Relaxed structures from a DFT study of these cases:
- W on Ga's site with added H near the interface of amorphous SiO2 on amorphous InGaZnO4 (model 2)
- W on Ga's site near the interface of amorphous SiO2 on amorphous InGaZnO4 (model 2)

They can include metastable forms and reference structures, such as a clean host or a free molecule. Learned potentials proposed many of the starting structures, and made any amorphous part.

A periodic cell (Ga19HIn20O150Si35WZn20, charge +4), relaxed in r2SCAN:
246
Lattice="11 0 0 0 11 0 0 0 26.7144" pbc="T T T"
In 8.363 5.81 0.029
In 10.962 9.074 0.027
O 3.493 9.096 0.103
Zn 9.022 1.201 0.207
O 6.991 1.494 0.239
Zn 10.763 3.567 0.504
O 7.215 3.991 0.57
O 6.648 6.906 0.729
Zn 5.848 0.147 0.852
O 6.749 9.476 0.916
O 9.713 10.599 1.01
Ga 2.529 10.532 1.077
Zn 2.651 7.583 1.157
O 9.727 7.893 1.298
Zn 2.413 2.55 1.639
O 3.923 6.276 1.693
O 4.216 0.089 1.771
O 9.638 2.494 1.849
O 1.471 9.176 1.812
O 1.101 4.114 1.888
O 9.083 5.395 2.038
O 1.619 0.876 2.171
In 8.46 9.271 2.248
Zn 10.715 6.621 2.276
Zn 10.585 0.723 2.404
In 7.89 3.47 2.546
In 5.695 6.687 2.578
O 1.45 6.841 2.991
O 3.422 3.281 3.085
In 2.794 5.245 3.116
Ga 4.556 10.293 3.415
O 6.639 2.072 3.472
In 0.027 3.551 3.542
O 7.421 7.685 3.462
O 6.764 5.107 3.646
Ga 1.668 8.605 3.609
O 8.908 10.837 3.575
Ga 8.494 6.06 3.749
O 3.568 8.781 3.796
O 6.319 10.189 3.866
Zn 4.817 2.393 3.981
Zn 1.931 0.87 4.223
O 0.176 1.688 4.337
O 9.197 4.126 4.293
Ga 7.364 0.664 4.448
O 4.421 6.229 4.438
O 10 6.871 4.412
O 3.855 0.629 4.519
O 0.901 10.016 4.585
O 1.487 4.648 5.031
Zn 10.12 0.114 5.106
Zn 6.888 8.649 5.154
Ga 5.768 5.171 5.316
Ga 3.732 7.654 5.493
O 1.822 7.788 5.572
O 8.65 1.333 5.724
O 4.616 3.646 5.663
In 0.286 6.328 5.938
Ga 2.752 3.689 6.047
O 5.067 8.89 6.135
O 6.22 0.901 6.239
In 9.09 3.266 6.191
O 6.624 6.683 6.228
O 8.257 9.556 6.22
O 2.318 1.897 6.323
O 7.152 4.178 6.392
Ga 1.068 9.476 6.393
In 4.408 10.91 6.442
O 10.988 10.979 6.938
Zn 6.053 2.7 6.955
O 9.632 5.248 6.971
O 3.963 6.554 7.101
O 2.667 9.925 7.186
Zn 7.946 0.305 7.296
Ga 0.814 1.546 7.326
Ga 7.835 5.763 7.289
O 10.927 8.38 7.491
Ga 9.107 8.792 7.619
O 10.566 2.83 7.694
Zn 5.481 7.669 7.657
O 2.623 4.113 7.862
O 0.982 6.132 8.123
O 8.352 7.282 8.34
Zn 10.947 4.558 8.419
Ga 2.842 5.949 8.388
O 4.42 0.708 8.473
O 7.785 1.901 8.509
Zn 3.472 2.521 8.572
O 5.385 3.203 8.768
O 8.472 9.992 8.92
O 1.745 1.434 9.065
O 7.41 5.123 9.088
In 2.735 10.515 9.114
Ga 0.725 7.808 9.207
O 5.443 8.094 9.494
O 2.597 7.538 9.565
In 6.031 1.385 9.74
Ga 8.847 2.689 9.81
Ga 5.817 4.665 9.788
Ga 8.84 6.221 9.853
O 3.869 5.19 9.985
O 0.766 9.693 10.013
O 9.752 4.401 10.137
Zn 9.928 10.512 10.11
O 10.382 7.23 10.317
O 10.13 1.48 10.368
In 7.115 8.959 10.432
Ga 0.88 1.908 10.609
O 3.92 2.506 10.792
Ga 4.007 8.149 10.776
O 3.549 10.014 10.901
O 6.355 10.83 11.02
O 1.49 3.675 11.07
O 7.573 2.356 11.176
O 7.923 7.055 11.237
W 3.311 4.085 11.38
O 5.713 4.745 11.64
O 8.842 9.753 11.669
Zn 10.667 4.715 11.887
In 1.709 9.924 11.939
O 1.214 1.01 12.169
O 5.468 8.13 12.151
In 7.719 0.494 12.433
In 9.666 7.922 12.375
O 2.837 8.104 12.448
Zn 6.89 3.453 12.637
O 2.77 5.374 12.616
In 6.634 6.444 12.801
O 10.825 6.281 12.89
H 4.558 2.582 13.111
O 3.997 3.38 13.109
Zn 1.549 6.904 13.229
O 0.348 9.044 13.424
O 6.278 1.836 13.532
O 7.978 4.807 13.512
O 10.272 3.574 13.557
In 4.343 9.221 13.589
O 9.306 0.799 13.786
In 0.438 1.893 13.871
O 8.17 7.55 13.896
O 2.527 10.328 14.021
O 5.812 10.466 14.258
O 5.249 6.139 14.443
In 3.425 4.908 14.528
Si 9.1 4.214 14.557
Si 1.163 9.751 14.666
Si 5.732 0.977 14.824
O 2.002 2.907 14.84
O 0.235 0.025 15.154
Si 9.55 0.004 15.182
O 4.211 1.412 15.204
O 2.159 6.394 15.238
O 8.818 9.601 15.264
O 8.316 3.051 15.363
Si 8.143 8.137 15.399
O 4.022 8.14 15.622
O 9.752 5.131 15.726
Si 5.312 7.092 15.778
O 6.572 8.06 15.844
Si 3.108 2.354 15.889
O 1.415 8.798 15.921
O 6.647 1.236 16.134
Si 2.51 7.649 16.211
O 3.939 3.799 16.259
O 9.227 0.874 16.471
Si 8.041 1.966 16.53
O 8.944 7.39 16.559
O 5.044 6.086 16.994
Si 9.346 5.924 17.108
O 2.436 1.755 17.171
Si 4.648 4.612 17.55
O 8.094 5.206 17.845
O 2.667 7.449 17.767
O 8.134 2.573 18.004
O 5.926 3.797 17.989
O 10.509 6.112 18.197
O 0.418 0.653 18.361
Si 1.697 1.638 18.604
Si 7.441 3.913 18.577
O 3.553 4.717 18.683
O 1.233 3.077 19.165
O 9.745 9.627 19.34
Si 2.555 7.817 19.363
O 2.797 0.963 19.573
O 3.011 9.33 19.633
Si 10.689 10.93 19.625
Si 10.799 6.469 19.775
O 1.052 7.482 19.8
O 7.471 3.942 20.173
Si 3.715 5.267 20.226
O 3.537 6.859 20.185
O 9.779 1.026 20.406
O 0.093 5.048 20.507
O 9.619 7.3 20.521
Si 2.513 10.635 20.465
Si 1.157 3.824 20.615
O 0.917 10.499 20.605
O 5.203 5.038 20.708
Si 9.192 8.859 20.706
O 2.587 4.473 21.038
O 7.602 8.92 21.05
Si 6.506 4.418 21.404
O 0.847 2.675 21.704
O 7.658 0.443 21.923
Si 9.278 0.493 21.86
O 9.747 9.886 21.899
O 3.175 10.838 21.899
O 5.982 3.172 22.285
O 7.242 5.547 22.257
O 5.51 9.825 22.286
Si 7.105 9.93 22.252
O 9.929 1.429 23.002
Si 4.331 10.661 22.995
Si 0.359 2.187 23.158
O 9.549 4.989 23.347
O 8.81 7.411 23.393
O 4.951 1.061 23.511
Si 8.205 5.901 23.504
Si 5.367 2.605 23.649
O 7.692 9.679 23.755
O 1.32 1.185 24.02
O 0.409 3.465 24.137
O 3.999 3.361 24.172
O 0.904 5.996 24.246
O 3.731 9.884 24.274
Si 10.728 4.888 24.419
Si 8.801 8.681 24.395
O 6.492 2.834 24.807
O 3.186 7.33 24.82
O 10.212 9.265 24.848
O 7.491 5.638 24.902
Si 3.945 8.68 25.317
Si 2.008 6.358 25.37
O 5.54 8.396 25.43
Si 1.173 1.267 25.634
Si 3.459 3.524 25.682
O 8.125 8.154 25.816
O 2.71 4.939 25.891
O 10.186 4.919 25.979
O 10.767 1.861 26.191
O 2.38 2.341 26.223
O 1.466 10.816 26.284
Si 6.351 2.936 26.41
Si 6.682 8.254 26.534
O 1.253 7.138 26.585
O 4.733 3.187 26.691

A periodic cell (Ga19HIn20O150Si35WZn20, charge +4), relaxed in r2SCAN:
246
Lattice="11 0 0 0 11 0 0 0 26.7144" pbc="T T T"
In 8.364 5.754 0.049
In 10.965 8.989 0.003
O 6.993 1.396 0.122
O 3.478 9.072 0.096
Zn 10.747 3.541 0.62
O 7.279 3.882 0.578
O 6.654 6.859 0.724
Zn 5.815 0.102 0.82
O 6.709 9.426 0.911
O 9.607 10.532 0.85
Ga 2.523 10.505 1.08
Zn 2.67 7.548 1.182
O 9.748 7.87 1.326
Zn 2.412 2.548 1.655
O 3.952 6.236 1.704
O 4.188 0.095 1.769
O 1.446 9.182 1.811
O 1.119 4.097 1.979
O 9.102 5.367 2.047
O 9.804 2.495 2.075
Zn 10.523 0.639 2.168
O 1.521 0.893 2.204
In 8.443 9.25 2.232
Zn 10.748 6.592 2.303
In 7.985 3.464 2.592
In 5.722 6.668 2.588
O 1.505 6.843 2.96
O 3.469 3.25 3.07
In 2.824 5.22 3.148
O 6.688 2.067 3.434
O 7.463 7.676 3.45
Ga 4.611 10.29 3.42
O 9.044 10.862 3.497
Ga 1.704 8.596 3.607
In 0.116 3.437 3.675
O 6.829 5.105 3.656
O 3.614 8.772 3.729
Ga 8.553 6.052 3.777
O 6.415 10.217 3.766
Zn 4.87 2.391 3.983
Zn 1.978 0.804 4.153
Ga 7.445 0.677 4.401
O 9.279 4.14 4.356
O 4.485 6.245 4.446
O 10.069 6.868 4.414
O 3.896 0.62 4.509
O 0.973 10.033 4.578
O 0.485 1.827 4.921
Zn 10.211 0.144 5.072
O 1.605 4.672 5.067
Zn 6.926 8.677 5.116
Ga 5.847 5.197 5.319
Ga 3.779 7.676 5.48
O 1.876 7.806 5.541
O 4.71 3.677 5.633
O 8.714 1.366 5.651
In 0.342 6.345 5.98
O 5.098 8.96 6.042
Ga 2.874 3.728 6.098
O 8.318 9.585 6.131
O 6.255 0.924 6.239
O 6.706 6.735 6.198
In 9.125 3.299 6.268
O 7.2 4.231 6.426
Ga 1.149 9.493 6.407
In 4.396 10.991 6.499
O 2.67 1.91 6.569
O 0.058 10.973 6.931
Zn 6.09 2.734 6.955
O 9.671 5.321 7.035
Ga 0.893 1.601 7.063
O 4.018 6.624 7.122
Zn 8.005 0.369 7.24
Ga 7.879 5.832 7.32
O 2.726 9.9 7.26
O 10.984 8.355 7.439
Ga 9.193 8.833 7.521
O 10.706 2.89 7.612
Zn 5.559 7.742 7.555
O 2.692 4.186 7.88
O 1.055 6.17 8.179
Ga 2.929 5.973 8.444
O 8.376 7.402 8.378
O 7.875 2 8.462
Zn 0.032 4.57 8.458
O 4.485 0.629 8.572
Zn 3.429 2.501 8.588
O 5.387 3.175 8.76
O 8.629 10.119 8.779
O 1.709 1.425 9.048
O 7.373 5.229 9.087
Ga 0.755 7.812 9.214
In 2.728 10.582 9.195
O 5.599 8.321 9.338
O 2.673 7.589 9.599
In 6.117 1.387 9.702
Ga 5.773 4.69 9.722
Ga 8.856 2.77 9.852
Ga 8.866 6.242 9.878
O 3.944 5.292 10.012
O 0.795 9.677 9.972
Zn 10.055 10.669 9.996
O 9.755 4.47 10.11
In 7.366 9.038 10.195
O 10.409 7.254 10.341
O 10.162 1.589 10.396
Ga 4.198 8.24 10.522
Ga 0.958 2.003 10.616
O 3.694 2.576 10.695
O 6.464 10.787 10.944
O 3.47 9.907 11.048
O 7.533 2.396 11.156
O 1.47 3.713 11.194
O 7.875 7.135 11.202
W 3.471 4.131 11.531
O 8.967 9.815 11.541
O 5.663 4.711 11.597
Zn 10.845 4.705 11.881
In 1.556 9.873 11.96
O 1.171 0.959 12.133
O 5.138 7.907 12.118
In 7.837 0.53 12.346
H 2.833 7.202 12.327
In 9.598 7.968 12.369
O 2.565 5.455 12.605
Zn 6.648 3.364 12.718
In 6.599 6.431 12.761
O 2.49 7.972 12.818
O 10.562 6.243 12.947
O 4.151 3.49 13.092
O 6.408 1.645 13.523
O 10.21 3.564 13.535
O 7.846 4.769 13.485
O 0.191 9.087 13.477
In 4.231 9.211 13.524
Zn 1.157 6.713 13.722
O 9.383 0.778 13.768
In 0.412 1.895 13.816
O 8.044 7.639 13.858
O 2.439 10.291 13.998
O 5.687 10.346 14.317
O 5.232 6.16 14.43
Si 9.014 4.199 14.5
In 3.426 4.914 14.475
Si 1.093 9.737 14.694
Si 5.704 0.887 14.794
O 2.005 2.9 14.759
O 0.227 0.014 15.243
Si 9.548 0.014 15.196
O 4.205 1.405 15.164
O 8.225 3.047 15.328
O 8.752 9.639 15.274
O 2.113 6.279 15.404
Si 8.075 8.173 15.388
O 3.96 8.108 15.607
O 9.678 5.113 15.683
Si 3.097 2.345 15.826
Si 5.274 7.095 15.775
O 6.532 8.056 15.905
O 1.355 8.71 15.892
O 6.606 1.17 16.121
O 3.896 3.796 16.236
Si 2.492 7.624 16.259
O 9.2 0.911 16.457
Si 7.973 1.958 16.495
O 8.934 7.391 16.487
O 4.982 6.081 16.98
O 2.396 1.757 17.111
Si 9.292 5.92 17.061
Si 4.587 4.607 17.528
O 8.036 5.222 17.814
O 2.673 7.502 17.815
O 8.069 2.581 17.968
O 5.866 3.803 17.987
O 10.456 6.106 18.16
O 0.41 0.623 18.349
Si 7.39 3.922 18.544
Si 1.691 1.616 18.557
O 3.508 4.726 18.68
O 1.214 3.038 19.154
O 9.756 9.609 19.342
Si 2.527 7.813 19.413
O 2.8 0.94 19.523
Si 10.684 10.925 19.625
Si 10.761 6.445 19.739
O 2.994 9.313 19.72
O 1.01 7.467 19.789
O 7.438 3.947 20.145
Si 3.681 5.244 20.23
O 3.486 6.835 20.236
O 9.753 1.008 20.402
O 0.069 5.022 20.466
O 9.585 7.272 20.501
Si 2.507 10.659 20.479
Si 1.129 3.795 20.595
O 0.909 10.542 20.632
O 5.168 5.022 20.722
Si 9.18 8.836 20.694
O 2.558 4.432 21.036
O 7.589 8.904 21.04
Si 6.479 4.389 21.389
O 0.808 2.661 21.704
O 7.643 0.42 21.931
Si 9.262 0.466 21.854
O 9.732 9.859 21.895
O 3.182 10.905 21.907
Si 7.091 9.905 22.245
O 5.953 3.127 22.256
O 7.226 5.483 22.28
O 5.494 9.806 22.282
O 9.912 1.391 23.012
Si 4.328 10.653 23.001
Si 0.342 2.156 23.155
O 9.536 4.943 23.394
O 8.786 7.367 23.389
Si 8.189 5.855 23.52
O 4.978 1.025 23.559
Si 5.369 2.581 23.64
O 7.682 9.647 23.75
O 1.292 1.151 24.036
O 3.993 3.321 24.175
O 0.398 3.414 24.161
O 0.891 5.945 24.283
O 3.717 9.853 24.264
Si 8.788 8.64 24.384
Si 10.719 4.834 24.461
O 6.509 2.854 24.779
O 3.169 7.302 24.814
O 10.207 9.223 24.829
O 7.481 5.614 24.927
Si 3.932 8.649 25.309
Si 2.013 6.319 25.384
O 5.525 8.348 25.424
Si 1.147 1.262 25.648
Si 3.469 3.489 25.689
O 8.121 8.135 25.817
O 2.736 4.911 25.905
O 10.19 4.85 26.026
O 10.722 1.832 26.225
O 2.357 2.331 26.243
O 1.442 10.817 26.315
Si 6.375 2.888 26.387
Si 6.671 8.205 26.525
Zn 8.949 1.021 26.587
O 1.266 7.103 26.603
O 4.756 3.132 26.68

A periodic cell (Ga19HIn20O150Si35WZn20, charge +4), relaxed in r2SCAN:
246
Lattice="11 0 0 0 11 0 0 0 26.7144" pbc="T T T"
In 8.338 5.748 0.048
In 10.939 8.994 0.018
O 6.968 1.392 0.107
O 3.46 9.08 0.095
Zn 10.72 3.537 0.614
O 7.256 3.874 0.567
O 6.638 6.858 0.73
Zn 5.791 0.099 0.805
O 6.681 9.423 0.919
O 9.577 10.535 0.86
Ga 2.498 10.514 1.075
Zn 2.645 7.558 1.177
O 9.72 7.878 1.34
Zn 2.38 2.555 1.655
O 3.931 6.25 1.695
O 4.164 0.106 1.754
O 1.423 9.191 1.806
O 1.088 4.107 1.971
O 9.066 5.366 2.043
O 9.778 2.497 2.072
Zn 10.487 0.641 2.178
O 1.49 0.9 2.204
In 8.409 9.252 2.248
Zn 10.717 6.588 2.302
In 7.953 3.462 2.586
In 5.698 6.673 2.591
O 1.478 6.852 2.944
O 3.439 3.267 3.062
In 2.797 5.235 3.136
O 6.657 2.066 3.421
Ga 4.585 10.304 3.401
O 7.431 7.678 3.47
O 8.996 10.865 3.506
Ga 1.661 8.601 3.603
In 0.086 3.449 3.666
O 6.794 5.107 3.664
O 3.572 8.801 3.748
Ga 8.517 6.05 3.773
O 6.377 10.208 3.779
Zn 4.845 2.412 3.97
Zn 1.936 0.803 4.151
O 9.244 4.142 4.343
Ga 7.394 0.683 4.424
O 4.453 6.265 4.434
O 10.037 6.87 4.391
O 3.86 0.638 4.484
O 0.91 10.039 4.559
O 0.442 1.837 4.918
Zn 10.16 0.133 5.078
O 1.564 4.685 5.05
Zn 6.905 8.667 5.153
Ga 5.807 5.22 5.331
Ga 3.747 7.705 5.465
O 1.825 7.813 5.525
O 4.677 3.692 5.625
O 8.69 1.359 5.664
In 0.289 6.357 5.965
Ga 2.841 3.749 6.073
O 5.088 8.953 6.074
O 6.247 0.928 6.18
O 6.647 6.73 6.249
O 8.289 9.576 6.189
In 9.086 3.297 6.25
O 7.168 4.227 6.426
Ga 1.081 9.494 6.388
In 4.397 10.979 6.441
O 2.618 1.94 6.544
Zn 6.072 2.717 6.935
O 0.03 10.991 6.931
Ga 0.837 1.632 7.004
O 9.635 5.309 7.011
O 3.975 6.646 7.077
O 2.694 9.899 7.171
Zn 7.989 0.342 7.268
Ga 7.84 5.809 7.337
O 10.933 8.383 7.461
O 10.642 2.879 7.625
Zn 5.478 7.767 7.64
Ga 9.122 8.809 7.609
O 2.662 4.212 7.862
O 0.994 6.187 8.133
Ga 2.854 6.016 8.349
Zn 10.998 4.573 8.425
O 8.338 7.333 8.397
O 4.469 0.669 8.457
O 7.827 1.958 8.468
Zn 3.414 2.51 8.52
O 5.373 3.205 8.723
O 8.516 10.047 8.88
O 1.698 1.49 9.048
O 7.427 5.134 9.135
In 2.67 10.618 9.071
Ga 0.75 7.845 9.221
O 5.476 8.182 9.478
O 2.648 7.555 9.598
In 6.038 1.374 9.703
Ga 8.845 2.732 9.829
Ga 5.846 4.595 9.793
Ga 8.886 6.218 9.888
O 3.914 5.253 9.969
O 0.783 9.703 9.989
O 9.809 4.423 10.132
Zn 9.971 10.567 10.079
O 10.395 7.273 10.316
O 10.115 1.525 10.412
In 7.2 8.966 10.395
H 3.856 6.059 10.506
Ga 0.894 1.946 10.615
O 3.885 2.492 10.625
Ga 4.067 8.353 10.759
O 3.536 10.151 10.86
O 6.423 10.831 10.984
O 7.518 2.415 11.141
O 1.546 3.595 11.318
O 7.93 7.042 11.258
O 8.891 9.756 11.638
W 3.475 3.888 11.655
O 5.585 4.626 11.652
Zn 10.827 4.679 11.902
In 1.716 9.974 11.94
O 1.166 0.987 12.17
O 5.48 8.152 12.157
In 7.788 0.52 12.388
In 9.698 7.93 12.388
O 2.865 8.202 12.41
O 2.861 5.488 12.501
Zn 6.787 3.388 12.711
In 6.648 6.474 12.836
O 10.869 6.289 12.86
Zn 1.598 6.935 13.111
O 4.001 3.254 13.204
O 0.356 9.058 13.422
O 7.897 4.791 13.509
O 6.414 1.73 13.568
O 10.235 3.594 13.564
In 4.334 9.23 13.634
O 9.353 0.806 13.777
In 0.414 1.91 13.853
O 8.204 7.548 13.912
O 2.525 10.345 14.047
O 5.788 10.42 14.349
O 5.226 6.129 14.433
Si 9.05 4.223 14.545
In 3.363 4.927 14.493
Si 1.16 9.761 14.674
Si 5.738 0.953 14.843
O 1.994 2.923 14.82
O 0.237 0.026 15.181
Si 9.558 0.017 15.184
O 4.224 1.406 15.23
O 2.123 6.405 15.204
O 8.797 9.625 15.26
O 8.287 3.062 15.37
Si 8.142 8.154 15.409
O 4.007 8.121 15.628
O 9.683 5.169 15.705
Si 5.3 7.076 15.774
O 6.565 8.037 15.825
Si 3.111 2.36 15.863
O 1.404 8.801 15.928
O 6.631 1.234 16.174
O 3.921 3.82 16.233
Si 2.485 7.639 16.198
O 9.223 0.894 16.467
Si 8.025 1.971 16.534
O 8.934 7.428 16.591
O 5.044 6.081 16.999
O 2.412 1.787 17.149
Si 9.306 5.939 17.105
Si 4.632 4.604 17.532
O 8.051 5.228 17.845
O 2.638 7.414 17.754
O 8.138 2.591 18.005
O 5.904 3.782 17.982
O 10.479 6.084 18.195
O 0.407 0.648 18.352
Si 1.688 1.637 18.583
Si 7.419 3.919 18.567
O 3.541 4.705 18.674
O 1.214 3.061 19.174
Si 2.526 7.803 19.341
O 9.735 9.622 19.336
O 2.789 0.952 19.549
O 2.986 9.317 19.606
Si 10.68 10.927 19.615
Si 10.778 6.454 19.765
O 1.02 7.481 19.781
O 7.445 3.94 20.168
Si 3.697 5.26 20.213
O 3.498 6.849 20.18
O 9.768 1.016 20.407
Si 2.502 10.624 20.441
O 0.087 5.044 20.513
O 9.599 7.286 20.516
Si 1.146 3.815 20.617
O 0.906 10.499 20.6
O 5.187 5.06 20.706
Si 9.181 8.847 20.696
O 2.582 4.453 21.035
O 7.592 8.907 21.047
Si 6.474 4.403 21.394
O 0.832 2.675 21.72
O 7.645 0.427 21.928
Si 9.265 0.474 21.854
O 9.734 9.869 21.897
O 3.168 10.817 21.879
Si 7.094 9.912 22.249
O 5.917 3.151 22.252
O 7.22 5.497 22.283
O 5.5 9.801 22.288
O 9.91 1.407 23.009
Si 4.314 10.636 22.985
Si 0.341 2.166 23.161
O 9.52 4.944 23.398
O 8.78 7.372 23.402
O 4.932 1.035 23.512
Si 8.179 5.862 23.525
Si 5.33 2.586 23.627
O 7.681 9.66 23.756
O 1.285 1.157 24.04
O 3.957 3.322 24.174
O 0.389 3.421 24.172
O 0.873 5.952 24.282
O 3.714 9.858 24.267
Si 8.778 8.647 24.395
Si 10.704 4.84 24.465
O 6.473 2.844 24.767
O 3.151 7.308 24.815
O 10.194 9.232 24.841
O 7.461 5.617 24.927
Si 3.917 8.652 25.311
Si 1.993 6.326 25.385
O 5.508 8.345 25.429
Si 1.126 1.265 25.65
Si 3.442 3.494 25.69
O 8.104 8.141 25.824
O 2.713 4.918 25.908
O 10.172 4.857 26.028
O 10.695 1.831 26.218
O 2.33 2.337 26.249
O 1.419 10.821 26.314
Si 6.349 2.883 26.375
Si 6.653 8.204 26.531
Zn 8.925 1.016 26.582
O 1.242 7.11 26.601
O 4.732 3.133 26.676

A periodic cell (Ga19HIn20O150Si35WZn20, charge +4), relaxed in r2SCAN:
246
Lattice="11 0 0 0 11 0 0 0 26.7144" pbc="T T T"
O 7.015 1.431 0.131
In 8.42 5.831 0.078
O 7.288 3.936 0.572
Zn 10.727 3.536 0.653
O 6.675 6.929 0.695
O 9.641 10.505 0.805
Zn 5.813 0.163 0.85
O 6.7 9.477 0.885
Ga 2.531 10.532 1.04
Zn 2.713 7.617 1.131
O 9.754 7.781 1.207
Zn 2.385 2.585 1.687
O 3.951 6.305 1.681
O 4.176 0.108 1.777
O 1.475 9.183 1.772
O 1.066 4.117 2.036
Zn 10.51 0.654 2.142
O 9.77 2.507 2.118
O 9.078 5.379 2.104
In 8.469 9.19 2.125
O 1.506 0.901 2.158
Zn 10.742 6.559 2.3
In 7.949 3.526 2.597
In 5.736 6.698 2.561
O 3.534 3.338 2.975
O 1.481 6.857 2.973
In 2.827 5.265 3.137
O 6.631 2.091 3.332
O 7.469 7.734 3.429
O 9.042 10.822 3.401
Ga 4.568 10.392 3.472
Ga 1.653 8.605 3.59
In 0.043 3.481 3.74
O 6.796 5.157 3.698
Ga 8.51 6.078 3.834
O 3.548 8.881 3.759
O 6.365 10.292 3.817
Zn 4.852 2.482 4.042
Zn 1.913 0.733 4.08
Ga 7.512 0.718 4.172
O 4.482 6.363 4.386
O 10.048 6.884 4.411
O 3.823 0.722 4.534
O 9.202 4.147 4.453
O 0.854 10.015 4.539
O 0.471 1.791 4.861
O 1.561 4.68 5.087
Zn 6.899 8.747 5.119
Zn 10.006 10.954 5.144
Ga 5.754 5.301 5.369
Ga 3.777 7.812 5.427
O 8.586 1.359 5.564
O 4.635 3.759 5.592
O 1.839 7.839 5.568
In 0.28 6.338 5.981
Ga 2.861 3.786 6.133
O 5.064 9.117 6.071
O 8.36 9.66 6.089
O 6.71 6.886 6.198
In 8.936 3.294 6.384
Ga 1.087 9.495 6.383
O 6.084 1.13 6.547
O 7.014 4.354 6.523
In 4.293 0.177 6.582
O 2.618 1.992 6.701
Ga 0.793 1.64 6.776
O 10.998 10.988 6.919
O 4.089 6.697 6.962
O 9.556 5.367 7.115
Zn 7.808 0.461 7.237
O 2.64 10.053 7.194
Zn 6.069 2.872 7.377
Ga 7.78 5.921 7.372
O 10.87 8.373 7.421
O 10.757 2.954 7.48
Zn 5.492 7.913 7.595
Ga 9.083 8.898 7.556
O 2.884 4.33 7.891
O 0.999 6.117 8.096
O 8.035 2.319 8.201
Ga 2.929 6.153 8.239
Zn 10.92 4.564 8.462
O 8.28 7.498 8.48
Zn 3.228 2.616 8.736
O 4.31 0.717 8.807
O 8.414 10.191 8.795
O 7.366 5.252 9.146
Ga 0.663 7.773 9.116
O 5.281 3.205 9.201
O 2.573 7.84 9.173
In 2.611 10.489 9.193
O 1.74 1.438 9.345
O 5.456 8.341 9.438
Ga 8.737 2.709 9.824
O 4.232 5.925 9.881
Ga 8.827 6.225 9.914
O 0.682 9.607 9.949
Ga 5.806 4.798 9.985
Zn 9.929 10.502 10.005
O 9.716 4.357 10.212
In 7.241 8.979 10.241
In 5.554 1.403 10.32
H 3.624 5.281 10.346
O 10.41 7.159 10.343
O 9.914 1.421 10.487
O 2.964 3.9 10.648
Ga 3.957 7.873 10.575
Ga 0.702 1.574 10.779
O 3.462 9.809 11.019
O 7.433 2.229 11.127
O 7.926 7.136 11.295
O 6.236 10.661 11.33
O 8.877 9.724 11.561
O 6.02 4.828 11.79
O 2.486 7.406 11.858
In 1.566 9.357 11.906
O 4.18 1.956 12.033
O 1.036 3.038 12.001
Zn 10.536 4.488 12.033
O 1.005 0.43 12.185
W 2.97 3.263 12.287
O 5.084 7.884 12.26
In 7.901 0.471 12.417
In 9.691 7.872 12.407
Zn 6.847 3.418 12.759
In 4.672 9.942 12.756
In 6.756 6.469 12.921
O 10.649 6.098 12.988
O 3.553 4.672 13.153
In 3.528 6.765 13.49
O 0.286 8.819 13.579
O 6.647 1.776 13.674
O 8 4.776 13.707
O 9.412 0.658 13.833
In 0.42 1.706 13.756
O 10.223 3.423 13.833
O 2.65 9.809 13.826
O 8.208 7.668 13.991
O 2.321 2.602 14.278
O 5.906 10.435 14.265
O 5.368 6.4 14.492
Si 1.267 9.602 14.648
Si 9.061 4.12 14.739
Zn 0.394 6.034 14.678
Si 5.92 0.934 14.884
O 0.405 10.944 15.123
O 4.422 1.435 15.231
O 2.146 6.498 15.207
Si 9.721 10.956 15.268
Si 8.177 8.182 15.532
O 8.964 9.591 15.517
Si 3.275 2.49 15.659
O 8.242 3.139 15.689
O 9.942 5.115 15.801
O 4.03 8.108 15.837
Si 5.388 7.198 15.917
O 4.018 3.871 16.104
O 6.647 8.183 16.05
O 1.465 8.849 16.051
O 6.832 1.009 16.223
Si 2.534 7.669 16.321
O 9.456 0.97 16.465
O 8.978 7.284 16.596
Si 8.127 1.862 16.677
O 2.3 1.99 16.839
O 5.267 6.076 17.05
Si 9.426 5.884 17.237
Si 4.737 4.577 17.396
O 2.536 7.304 17.85
O 6.008 3.739 17.913
O 8.27 5.035 17.93
O 0.5 0.661 18.215
O 8.143 2.381 18.185
O 10.635 6.162 18.243
Si 1.776 1.679 18.353
Si 7.468 3.786 18.622
O 3.669 4.682 18.582
O 1.299 3.032 19.109
O 2.938 0.924 19.208
O 9.899 9.628 19.276
Si 2.61 7.781 19.414
Si 10.816 10.969 19.52
O 3.1 9.301 19.573
Si 10.898 6.461 19.849
O 1.144 7.471 19.992
Si 3.813 5.229 20.114
O 7.503 3.866 20.218
O 3.652 6.828 20.151
O 9.89 1.046 20.31
Si 2.662 10.706 20.267
O 0.156 4.999 20.505
O 9.685 7.306 20.519
O 1.07 10.614 20.493
Si 1.247 3.784 20.556
Si 9.307 8.886 20.642
O 5.276 5.011 20.665
O 2.674 4.447 20.933
O 7.711 8.962 20.96
Si 6.521 4.362 21.417
O 3.356 -0.001 21.685
O 0.968 2.669 21.693
O 7.752 0.473 21.814
Si 9.372 0.518 21.758
O 9.862 9.92 21.823
O 5.599 9.851 22.187
Si 7.193 9.967 22.152
O 5.935 3.119 22.267
O 7.242 5.458 22.323
O 9.989 1.449 22.925
Si 4.394 10.668 22.873
Si 0.422 2.188 23.124
O 9.556 4.97 23.421
O 8.774 7.395 23.367
Si 8.208 5.878 23.543
O 5.008 1.005 23.554
Si 5.37 2.57 23.653
O 7.776 9.73 23.662
O 1.328 1.174 24.037
O 0.428 3.433 24.147
O 3.713 9.805 24.063
O 3.985 3.289 24.187
O 0.913 5.955 24.282
Si 8.815 8.684 24.339
Si 10.744 4.844 24.477
O 6.515 2.87 24.78
O 3.203 7.302 24.775
O 10.256 9.213 24.775
O 7.523 5.671 24.967
Si 3.937 8.688 25.205
Si 2.051 6.328 25.364
O 5.533 8.414 25.364
Si 1.146 1.291 25.644
Si 3.479 3.491 25.702
O 8.116 8.249 25.775
O 2.765 4.925 25.902
O 10.223 4.859 26.047
O 10.713 1.849 26.223
O 2.349 2.354 26.262
O 1.431 10.838 26.291
Si 6.394 2.924 26.391
Si 6.665 8.268 26.478
Zn 8.948 1.008 26.567
O 1.311 7.128 26.576
O 4.771 3.141 26.683
In 0.009 8.977 26.659
O 3.474 9.15 26.696
